Relaxed structures from a DFT study of F in place of O at the 180° domain wall on (010) in polar orthorhombic (Pca21) HfO2

They can include metastable forms and reference structures, such as a clean host or a free molecule. Learned potentials proposed many of the starting structures, and made any amorphous part.

The defect with the wall at one place (FHf56O111, charge +1), relaxed in r2SCAN+rVV10:
168
Lattice="5.0433 5.2312 0 -5.0433 5.2312 0 0.0001 0.0002 35.0619" pbc="T T T"
O -1.23 1.371 0.226
O -3.752 6.481 0.227
O 1.291 6.481 0.227
O -1.23 6.602 0.226
Hf 0.069 2.799 1.14
Hf -2.453 5.054 1.141
Hf 2.591 5.054 1.141
Hf 0.069 8.03 1.14
O -3.104 3.288 2.108
O 1.94 3.288 2.108
O -0.581 4.568 2.108
O -0.581 9.799 2.108
O -0.566 1.956 2.883
O -3.087 5.901 2.883
O 1.957 5.901 2.884
O -0.566 7.187 2.883
Hf 0.092 0.182 3.821
Hf 0.093 5.414 3.821
Hf -2.429 7.676 3.821
Hf 2.614 7.676 3.822
O -1.179 3.86 4.792
O -3.7 4 4.791
O 1.343 4.001 4.792
O -1.178 9.091 4.791
O -1.166 1.24 5.214
O -1.167 6.47 5.214
O -3.688 6.621 5.212
O 1.354 6.622 5.213
Hf 0.089 2.794 6.14
Hf -2.437 5.068 6.14
Hf 2.609 5.067 6.144
Hf 0.085 8.027 6.142
O -3.125 3.317 7.146
O 1.924 3.313 7.143
O -0.605 4.546 7.146
O -0.595 9.785 7.141
O -0.578 1.947 7.879
O -3.102 5.92 7.878
O 1.938 5.923 7.874
O -0.585 7.177 7.877
Hf 0.105 0.179 8.823
Hf 0.094 5.413 8.817
Hf -2.426 7.683 8.826
Hf 2.63 7.689 8.816
O -1.178 3.858 9.829
O -3.687 4.018 9.83
O 1.342 4.013 9.803
O -1.169 9.088 9.806
O -1.148 1.232 10.22
O -1.149 6.464 10.226
O -3.671 6.628 10.234
O 1.375 6.638 10.213
Hf 2.604 5.084 11.134
Hf 0.107 8.019 11.128
Hf 0.093 2.792 11.154
Hf -2.418 5.075 11.182
O 1.939 3.318 12.132
O -3.136 3.341 12.202
O -0.595 4.54 12.188
O -0.632 9.75 12.165
O -0.57 1.921 12.88
O 1.958 5.921 12.882
O -3.106 5.952 12.934
O -0.555 7.166 12.869
Hf 0.092 0.126 13.792
Hf -2.325 7.733 13.766
Hf 0.132 5.391 13.87
Hf 2.657 7.682 13.855
O 1.396 3.984 14.826
O -1.115 9.062 14.827
O -1.124 3.819 14.857
O -3.651 4.081 14.877
O -1.066 1.204 15.236
O -1.172 6.444 15.222
O 1.399 6.637 15.227
F -3.632 6.658 15.263
Hf 2.665 5.064 16.211
Hf 0.128 8.012 16.219
Hf 0.096 2.831 16.273
Hf -2.348 5.009 16.262
O -3.072 3.276 17.192
O 1.945 3.289 17.165
O -0.566 4.522 17.209
O -0.581 9.75 17.197
O -0.593 1.91 17.912
O -3.136 5.932 17.86
O 1.939 5.907 17.901
O -0.587 7.128 17.893
Hf 0.102 0.155 18.914
Hf 0.122 5.406 18.945
Hf -2.411 7.671 18.902
Hf 2.628 7.657 18.929
O -1.141 3.836 19.841
O -3.664 3.994 19.838
O 1.383 3.991 19.842
O -1.144 9.061 19.846
O -3.676 6.603 20.244
O -1.159 1.221 20.265
O -1.16 6.461 20.259
O 1.36 6.598 20.269
Hf 0.115 2.778 21.24
Hf -2.41 5.046 21.241
Hf 2.637 5.04 21.25
Hf 0.109 8.018 21.248
O -3.072 3.272 22.17
O 1.972 3.269 22.173
O -0.547 4.558 22.168
O -0.549 9.788 22.175
O -0.574 1.938 22.944
O -3.098 5.894 22.942
O 1.949 5.892 22.947
O -0.575 7.168 22.945
Hf 0.076 0.174 23.928
Hf 0.076 5.402 23.924
Hf -2.446 7.658 23.927
Hf 2.598 7.66 23.925
O 1.295 3.854 24.828
O -1.227 3.979 24.826
O 3.816 3.979 24.827
O 1.295 9.086 24.827
O -1.199 1.246 25.285
O -1.199 6.475 25.284
O -3.72 6.589 25.284
O 1.322 6.59 25.283
Hf 0.026 2.792 26.224
Hf -2.495 5.044 26.225
Hf 2.547 5.045 26.225
Hf 0.026 8.023 26.224
O -1.849 3.273 27.163
O -4.372 4.565 27.163
O 0.671 4.565 27.163
O -1.85 8.504 27.163
O 0.669 1.943 27.942
O -1.853 5.896 27.942
O 3.19 5.896 27.942
O 0.669 7.175 27.942
Hf 0.011 0.173 28.906
Hf 0.011 5.404 28.906
Hf -2.51 7.668 28.907
Hf 2.533 7.668 28.907
O 1.273 3.854 29.842
O -1.249 3.988 29.842
O 3.794 3.989 29.842
O 1.273 9.086 29.842
O -1.246 1.372 30.274
O -3.768 6.471 30.274
O 1.276 6.471 30.274
O -1.246 6.603 30.274
Hf 0.009 2.792 31.221
Hf -2.512 5.054 31.222
Hf 2.531 5.053 31.222
Hf 0.009 8.023 31.221
O -1.857 3.281 32.174
O -4.38 4.565 32.174
O 0.664 4.565 32.174
O -1.857 8.513 32.174
O 0.671 1.952 32.953
O -1.852 5.896 32.953
O 3.192 5.896 32.953
O 0.671 7.184 32.953
Hf 0.023 0.182 33.903
Hf 0.023 5.414 33.903
Hf -2.499 7.667 33.904
Hf 2.544 7.668 33.904
O -1.202 3.868 34.833
O -3.723 3.984 34.832
O 1.32 3.984 34.832
O -1.202 9.099 34.832
